Relaxed structures from a DFT study of hexafluoroacetylacetone (enol) adsorbed on bare Cu2O(111)

They can include metastable forms and reference structures, such as a clean host or a free molecule. Learned potentials proposed many of the starting structures, and made any amorphous part.

A slab (C5Cu64F6H2O34), relaxed in r2SCAN+rVV10 with the first 48 atoms held:
111
Lattice="11.9648 0 0 -5.9824 10.3618 0 0 0 30" pbc="T T F"
O 3.5 1.739 5
O 9.482 1.739 5
O 0.509 6.92 5
O 6.491 6.92 5
Cu -1.04 2.603 5.627
Cu 4.942 2.603 5.627
Cu -4.031 7.784 5.627
Cu 1.951 7.784 5.627
Cu 3.378 0.077 5.687
Cu 9.361 0.077 5.687
Cu 2.124 2.662 5.716
Cu 8.107 2.662 5.716
Cu 0.387 5.258 5.687
Cu 6.369 5.258 5.687
Cu -0.867 7.843 5.716
Cu 5.116 7.843 5.716
O 0.505 3.472 6.111
O 6.487 3.472 6.111
O -2.486 8.653 6.111
O 3.496 8.653 6.111
Cu -2.011 4.684 6.224
Cu 3.971 4.684 6.224
Cu -5.002 9.865 6.224
Cu 0.98 9.865 6.224
O -0.15 0.395 7.472
O 5.833 0.395 7.472
O -3.141 5.576 7.472
O 2.841 5.576 7.472
Cu 0.05 3.676 7.914
Cu 6.032 3.676 7.914
Cu -2.941 8.857 7.914
Cu 3.041 8.857 7.914
Cu 1.334 1.229 8.211
Cu 4.325 1.218 8.158
Cu 7.316 1.229 8.211
Cu 10.307 1.218 8.158
Cu -1.658 6.41 8.211
Cu 1.334 6.399 8.158
Cu 4.325 6.41 8.211
Cu 7.316 6.399 8.158
Cu 2.772 3.872 8.253
Cu 8.754 3.872 8.253
Cu -0.219 9.053 8.253
Cu 5.763 9.053 8.253
O 2.842 2.11 8.836
O 8.824 2.11 8.836
O -0.149 7.291 8.836
O 5.833 7.291 8.836
O -0.323 3.663 9.732
O 5.767 3.902 9.744
O -3.205 9.102 9.735
O 2.804 8.938 9.756
Cu -1.733 4.72 10.31
Cu 4.181 4.678 10.321
Cu 1.315 9.916 10.277
Cu 5.817 2.186 10.443
Cu 1.169 4.513 10.429
Cu 7.271 4.784 10.375
Cu 2.718 7.196 10.392
Cu -3.167 7.381 10.422
Cu -1.694 9.982 10.364
Cu -0.271 1.966 10.491
Cu 4.292 9.746 10.528
Cu -4.713 9.888 10.486
Cu 8.737 1.838 10.66
Cu 2.891 2.156 10.664
Cu -0.198 7.013 10.662
Cu 5.923 7.281 10.663
O 5.817 0.439 11.019
O 2.628 5.46 11.034
O -3.189 5.647 11.036
O 11.722 0.277 11.277
Cu 0.141 9.576 12.431
O 8.591 1.46 12.481
O 2.968 2.212 12.501
Cu 8.981 4.424 12.468
O -0.262 6.66 12.493
O 6.061 7.271 12.502
Cu 3.652 5.46 12.628
Cu 3.03 0.37 12.702
Cu -4.333 8.221 12.703
Cu 1.216 2.711 12.803
Cu 4.332 7.827 12.849
Cu -1.569 7.908 12.839
Cu 7.298 2.709 12.894
Cu 4.518 3.13 12.897
Cu -0.459 4.864 12.872
Cu 2.601 10.024 12.893
Cu 10.117 2.371 12.96
Cu 6.049 5.478 12.951
Cu 1.291 7.542 12.968
Cu 0.348 0.13 13.056
O -2.859 9.044 13.361
O -0.368 3.189 13.538
O 6.047 3.797 13.588
O 2.773 8.361 13.578
O -5.475 10.074 14.901
H 5.819 8.391 15.149
F 1.697 1.997 15.527
F 8.082 5.536 15.536
O 6.058 7.514 15.526
F 3.551 0.869 15.584
C -4.472 9.998 15.671
C 2.283 0.913 16.028
C 7.233 7.637 16.112
C -4.034 8.799 16.267
C 7.758 6.302 16.595
H -3.114 8.791 16.832
F 6.838 5.648 17.306
F -3.113 6.45 17.347
F 2.338 1.043 17.366

A slab (C5Cu64F6H2O34), relaxed in r2SCAN+rVV10 with the first 48 atoms held:
111
Lattice="11.9648 0 0 -5.9824 10.3618 0 0 0 30" pbc="T T F"
O 3.5 1.739 5
O 9.482 1.739 5
O 0.509 6.92 5
O 6.491 6.92 5
Cu -1.04 2.603 5.627
Cu 4.942 2.603 5.627
Cu -4.031 7.784 5.627
Cu 1.951 7.784 5.627
Cu 3.378 0.077 5.687
Cu 9.361 0.077 5.687
Cu 2.124 2.662 5.716
Cu 8.107 2.662 5.716
Cu 0.387 5.258 5.687
Cu 6.369 5.258 5.687
Cu -0.867 7.843 5.716
Cu 5.116 7.843 5.716
O 0.505 3.472 6.111
O 6.487 3.472 6.111
O -2.486 8.653 6.111
O 3.496 8.653 6.111
Cu -2.011 4.684 6.224
Cu 3.971 4.684 6.224
Cu -5.002 9.865 6.224
Cu 0.98 9.865 6.224
O -0.15 0.395 7.472
O 5.833 0.395 7.472
O -3.141 5.576 7.472
O 2.841 5.576 7.472
Cu 0.05 3.676 7.914
Cu 6.032 3.676 7.914
Cu -2.941 8.857 7.914
Cu 3.041 8.857 7.914
Cu 1.334 1.229 8.211
Cu 4.325 1.218 8.158
Cu 7.316 1.229 8.211
Cu 10.307 1.218 8.158
Cu -1.658 6.41 8.211
Cu 1.334 6.399 8.158
Cu 4.325 6.41 8.211
Cu 7.316 6.399 8.158
Cu 2.772 3.872 8.253
Cu 8.754 3.872 8.253
Cu -0.219 9.053 8.253
Cu 5.763 9.053 8.253
O 2.842 2.11 8.836
O 8.824 2.11 8.836
O -0.149 7.291 8.836
O 5.833 7.291 8.836
O -0.32 3.632 9.743
O 5.758 3.915 9.742
O -3.199 9.123 9.728
O 2.791 8.907 9.756
Cu 4.169 4.67 10.337
Cu 7.268 4.814 10.336
Cu 1.307 9.896 10.276
Cu 5.808 2.196 10.434
Cu -1.715 4.674 10.367
Cu 2.695 7.169 10.405
Cu -3.152 7.406 10.424
Cu -1.694 10.004 10.372
Cu -0.284 1.956 10.532
Cu 1.148 4.476 10.494
Cu 4.27 9.729 10.52
Cu -4.705 9.887 10.502
Cu 8.695 1.824 10.645
Cu 2.894 2.163 10.663
Cu -0.159 7.054 10.661
Cu 5.946 7.292 10.671
O 5.83 0.452 11.014
O -3.163 5.652 10.991
O 2.614 5.434 11.061
O 11.704 0.254 11.262
O 8.495 1.46 12.45
O 2.964 2.264 12.495
Cu 8.755 4.494 12.468
O -0.191 6.721 12.486
O 6.101 7.276 12.514
Cu 0.16 9.621 12.458
Cu 3.678 5.551 12.626
Cu 3.034 0.414 12.694
Cu -0.513 4.916 12.733
Cu 1.232 2.803 12.809
Cu -1.531 7.94 12.803
Cu -4.32 8.248 12.776
Cu 9.999 2.425 12.895
Cu 7.239 2.705 12.944
Cu 4.502 3.186 12.916
Cu 2.612 10.038 12.913
Cu 0.227 0.214 13.049
Cu 6.085 5.492 12.984
Cu 1.363 7.591 12.984
Cu 4.411 7.859 12.952
O -2.811 9.078 13.303
O -0.427 3.243 13.638
O 6.027 3.822 13.648
O 2.838 8.399 13.632
O 0.462 0.292 14.896
C -0.469 2.982 15.12
F 3.56 1.001 15.311
H 10.874 1.191 15.291
O 10.464 2.084 15.316
F -2.087 4.719 15.323
C 1.188 1.211 15.485
F 0.004 5.272 15.515
C 0.856 2.519 15.601
C -0.894 4.303 15.782
C 2.498 0.735 16.118
H 1.489 3.207 16.141
F -3.499 9.789 16.348
F -0.98 4.169 17.1
F 2.743 1.366 17.278

A slab (C5Cu64F6H2O34), relaxed in r2SCAN+rVV10 with the first 48 atoms held:
111
Lattice="11.9648 0 0 -5.9824 10.3618 0 0 0 30" pbc="T T F"
O 3.5 1.739 5
O 9.482 1.739 5
O 0.509 6.92 5
O 6.491 6.92 5
Cu -1.04 2.603 5.627
Cu 4.942 2.603 5.627
Cu -4.031 7.784 5.627
Cu 1.951 7.784 5.627
Cu 3.378 0.077 5.687
Cu 9.361 0.077 5.687
Cu 2.124 2.662 5.716
Cu 8.107 2.662 5.716
Cu 0.387 5.258 5.687
Cu 6.369 5.258 5.687
Cu -0.867 7.843 5.716
Cu 5.116 7.843 5.716
O 0.505 3.472 6.111
O 6.487 3.472 6.111
O -2.486 8.653 6.111
O 3.496 8.653 6.111
Cu -2.011 4.684 6.224
Cu 3.971 4.684 6.224
Cu -5.002 9.865 6.224
Cu 0.98 9.865 6.224
O -0.15 0.395 7.472
O 5.833 0.395 7.472
O -3.141 5.576 7.472
O 2.841 5.576 7.472
Cu 0.05 3.676 7.914
Cu 6.032 3.676 7.914
Cu -2.941 8.857 7.914
Cu 3.041 8.857 7.914
Cu 1.334 1.229 8.211
Cu 4.325 1.218 8.158
Cu 7.316 1.229 8.211
Cu 10.307 1.218 8.158
Cu -1.658 6.41 8.211
Cu 1.334 6.399 8.158
Cu 4.325 6.41 8.211
Cu 7.316 6.399 8.158
Cu 2.772 3.872 8.253
Cu 8.754 3.872 8.253
Cu -0.219 9.053 8.253
Cu 5.763 9.053 8.253
O 2.842 2.11 8.836
O 8.824 2.11 8.836
O -0.149 7.291 8.836
O 5.833 7.291 8.836
O -0.324 3.664 9.732
O 5.768 3.903 9.744
O -3.204 9.104 9.735
O 2.804 8.937 9.756
Cu -1.734 4.722 10.311
Cu 4.181 4.677 10.321
Cu 1.315 9.916 10.277
Cu 5.818 2.188 10.444
Cu 1.167 4.513 10.429
Cu 7.272 4.787 10.376
Cu 2.717 7.195 10.392
Cu -3.166 7.384 10.423
Cu -1.694 9.984 10.365
Cu -0.272 1.966 10.49
Cu 4.291 9.747 10.527
Cu -4.713 9.89 10.485
Cu 8.737 1.838 10.66
Cu 2.891 2.159 10.664
Cu -0.196 7.015 10.663
Cu 5.925 7.284 10.663
O 5.818 0.441 11.02
O 2.628 5.458 11.034
O -3.189 5.651 11.037
O 11.722 0.278 11.275
Cu 0.145 9.581 12.434
O 8.59 1.464 12.482
O 2.966 2.218 12.501
Cu 8.98 4.43 12.471
O -0.258 6.667 12.494
O 6.066 7.278 12.502
Cu 3.655 5.471 12.625
Cu 3.027 0.376 12.703
Cu -4.331 8.23 12.71
Cu 1.213 2.716 12.803
Cu -1.567 7.914 12.839
Cu 7.297 2.714 12.892
Cu 4.516 3.136 12.894
Cu -0.46 4.87 12.872
Cu 4.337 7.833 12.851
Cu 2.604 10.029 12.894
Cu 10.115 2.376 12.96
Cu 6.051 5.485 12.95
Cu 1.296 7.547 12.969
Cu 0.347 0.143 13.055
O -2.854 9.051 13.363
O -0.37 3.195 13.538
O 6.046 3.803 13.585
O 2.778 8.366 13.58
O -5.485 10.109 14.905
H 5.798 8.434 15.157
F 1.69 2.025 15.542
F 8.037 5.558 15.528
O 6.032 7.553 15.53
F 3.543 0.893 15.569
C -4.482 10.027 15.675
C 2.28 0.937 16.03
C 7.211 7.667 16.111
C -4.049 8.824 16.268
C 7.728 6.328 16.59
H -3.128 8.81 16.831
F 6.81 5.681 17.31
F -3.134 6.466 17.331
F 2.353 1.06 17.368

A slab (C5Cu64F6H2O34), relaxed in r2SCAN+rVV10 with the first 48 atoms held:
111
Lattice="11.9648 0 0 -5.9824 10.3618 0 0 0 30" pbc="T T F"
O 3.5 1.739 5
O 9.482 1.739 5
O 0.509 6.92 5
O 6.491 6.92 5
Cu -1.04 2.603 5.627
Cu 4.942 2.603 5.627
Cu -4.031 7.784 5.627
Cu 1.951 7.784 5.627
Cu 3.378 0.077 5.687
Cu 9.361 0.077 5.687
Cu 2.124 2.662 5.716
Cu 8.107 2.662 5.716
Cu 0.387 5.258 5.687
Cu 6.369 5.258 5.687
Cu -0.867 7.843 5.716
Cu 5.116 7.843 5.716
O 0.505 3.472 6.111
O 6.487 3.472 6.111
O -2.486 8.653 6.111
O 3.496 8.653 6.111
Cu -2.011 4.684 6.224
Cu 3.971 4.684 6.224
Cu -5.002 9.865 6.224
Cu 0.98 9.865 6.224
O -0.15 0.395 7.472
O 5.833 0.395 7.472
O -3.141 5.576 7.472
O 2.841 5.576 7.472
Cu 0.05 3.676 7.914
Cu 6.032 3.676 7.914
Cu -2.941 8.857 7.914
Cu 3.041 8.857 7.914
Cu 1.334 1.229 8.211
Cu 4.325 1.218 8.158
Cu 7.316 1.229 8.211
Cu 10.307 1.218 8.158
Cu -1.658 6.41 8.211
Cu 1.334 6.399 8.158
Cu 4.325 6.41 8.211
Cu 7.316 6.399 8.158
Cu 2.772 3.872 8.253
Cu 8.754 3.872 8.253
Cu -0.219 9.053 8.253
Cu 5.763 9.053 8.253
O 2.842 2.11 8.836
O 8.824 2.11 8.836
O -0.149 7.291 8.836
O 5.833 7.291 8.836
O -0.291 3.763 9.743
O 5.837 3.989 9.733
O 2.741 8.966 9.747
O -3.142 9.053 9.751
Cu 4.231 4.704 10.317
Cu -4.728 9.864 10.274
Cu 1.278 9.96 10.318
Cu -0.29 2.039 10.412
Cu 5.872 2.279 10.444
Cu 1.208 4.607 10.427
Cu 2.711 7.225 10.386
Cu -1.661 9.98 10.381
Cu -1.706 4.699 10.49
Cu 7.34 4.809 10.461
Cu -3.09 7.359 10.501
Cu 4.243 9.8 10.453
Cu 8.748 1.986 10.661
Cu 3.041 2.202 10.663
Cu -0.11 7.178 10.667
Cu 6.02 7.448 10.664
O 5.796 0.535 11.028
O 2.696 5.49 11.047
O 11.723 0.321 11.077
O -3.136 5.646 11.206
Cu 1.009 0.537 12.48
O 8.695 1.855 12.497
O 3.295 2.38 12.494
Cu 3.872 5.93 12.469
O -0.009 7.045 12.506
O 6.293 7.724 12.483
Cu 0.299 9.995 12.624
Cu 10.307 2.718 12.724
Cu -0.118 5.22 12.699
Cu 1.581 2.898 12.848
Cu 7.387 3.117 12.815
Cu 8.739 0.055 12.887
Cu 4.717 3.49 12.881
Cu -1.358 8.215 12.949
Cu 4.568 8.227 12.901
Cu -4.118 8.606 12.937
Cu 3.333 0.609 13.01
Cu -2.838 5.292 12.993
Cu 6.212 5.947 12.962
Cu 1.544 7.935 12.951
O -0.084 3.477 13.392
O 6.197 4.26 13.552
O 3.001 8.771 13.587
O -2.609 9.296 13.651
H -0.147 3.555 14.421
O -2.211 4.914 14.692
F 7.952 6.847 15.245
O 0.06 3.555 15.875
C -2.454 5.179 15.909
C 8.216 5.944 16.216
F 7.181 5.096 16.265
C -0.499 4.025 16.88
C -1.677 4.789 16.986
F -3.699 6.606 17.373
H -1.993 5.091 17.971
C 0.262 3.72 18.19
F 1.45 4.344 18.172
F 0.487 2.406 18.298
F -0.391 4.117 19.292

A slab (C5Cu64F6H2O34), relaxed in r2SCAN+rVV10 with the first 48 atoms held:
111
Lattice="11.9648 0 0 -5.9824 10.3618 0 0 0 30" pbc="T T F"
O 3.5 1.739 5
O 9.482 1.739 5
O 0.509 6.92 5
O 6.491 6.92 5
Cu -1.04 2.603 5.627
Cu 4.942 2.603 5.627
Cu -4.031 7.784 5.627
Cu 1.951 7.784 5.627
Cu 3.378 0.077 5.687
Cu 9.361 0.077 5.687
Cu 2.124 2.662 5.716
Cu 8.107 2.662 5.716
Cu 0.387 5.258 5.687
Cu 6.369 5.258 5.687
Cu -0.867 7.843 5.716
Cu 5.116 7.843 5.716
O 0.505 3.472 6.111
O 6.487 3.472 6.111
O -2.486 8.653 6.111
O 3.496 8.653 6.111
Cu -2.011 4.684 6.224
Cu 3.971 4.684 6.224
Cu -5.002 9.865 6.224
Cu 0.98 9.865 6.224
O -0.15 0.395 7.472
O 5.833 0.395 7.472
O -3.141 5.576 7.472
O 2.841 5.576 7.472
Cu 0.05 3.676 7.914
Cu 6.032 3.676 7.914
Cu -2.941 8.857 7.914
Cu 3.041 8.857 7.914
Cu 1.334 1.229 8.211
Cu 4.325 1.218 8.158
Cu 7.316 1.229 8.211
Cu 10.307 1.218 8.158
Cu -1.658 6.41 8.211
Cu 1.334 6.399 8.158
Cu 4.325 6.41 8.211
Cu 7.316 6.399 8.158
Cu 2.772 3.872 8.253
Cu 8.754 3.872 8.253
Cu -0.219 9.053 8.253
Cu 5.763 9.053 8.253
O 2.842 2.11 8.836
O 8.824 2.11 8.836
O -0.149 7.291 8.836
O 5.833 7.291 8.836
O -0.352 3.695 9.736
O 5.806 4.024 9.731
O -3.176 8.992 9.76
O 2.81 8.977 9.763
Cu 4.191 4.713 10.332
Cu -1.69 9.944 10.348
Cu 1.315 9.923 10.33
Cu -0.252 1.973 10.441
Cu 5.828 2.291 10.399
Cu 1.143 4.569 10.388
Cu 2.712 7.232 10.388
Cu -1.764 4.646 10.509
Cu 7.309 4.814 10.501
Cu -4.641 9.844 10.518
Cu 4.316 9.806 10.484
Cu 8.614 1.972 10.64
Cu -3.14 7.315 10.568
Cu 3.027 2.076 10.651
Cu -0.189 7.171 10.659
Cu 5.94 7.416 10.664
O 5.802 0.517 10.903
O 2.614 5.48 10.998
O 11.792 0.287 11.23
O -3.162 5.604 11.301
Cu 10.197 2.761 12.394
O 8.504 1.866 12.464
O 3.223 2.104 12.478
Cu 3.64 5.813 12.548
O -0.153 7.007 12.492
O 6.024 7.611 12.499
Cu -0.054 9.95 12.551
Cu 1.551 2.765 12.718
Cu -0.194 5.205 12.702
Cu 8.517 0.058 12.822
Cu 7.146 3.069 12.758
Cu 3.296 0.316 12.935
Cu 4.542 3.329 12.873
Cu 1.357 7.948 12.95
Cu 4.328 8.195 12.921
Cu -4.338 8.382 12.94
Cu 11.281 0.47 13.012
Cu 9.036 4.979 13.042
Cu 5.977 5.848 12.987
Cu -1.539 8.083 13.021
O -0.097 3.425 13.224
O 5.968 4.169 13.586
O 2.78 8.807 13.608
O -2.862 9.063 13.706
H -0.324 3.259 14.152
O 10.816 1.343 14.625
O 9.533 4.001 14.596
C 9.994 1.208 15.577
C 8.914 3.461 15.559
F 7.651 5.476 15.667
F 4.793 9.325 15.725
C 9.114 2.176 16.069
C 7.88 4.326 16.306
C 4.028 10.229 16.34
F 6.718 3.69 16.479
F 2.801 9.723 16.497
H 8.51 1.894 16.922
F 8.361 4.63 17.528
F 10.526 0.067 17.569
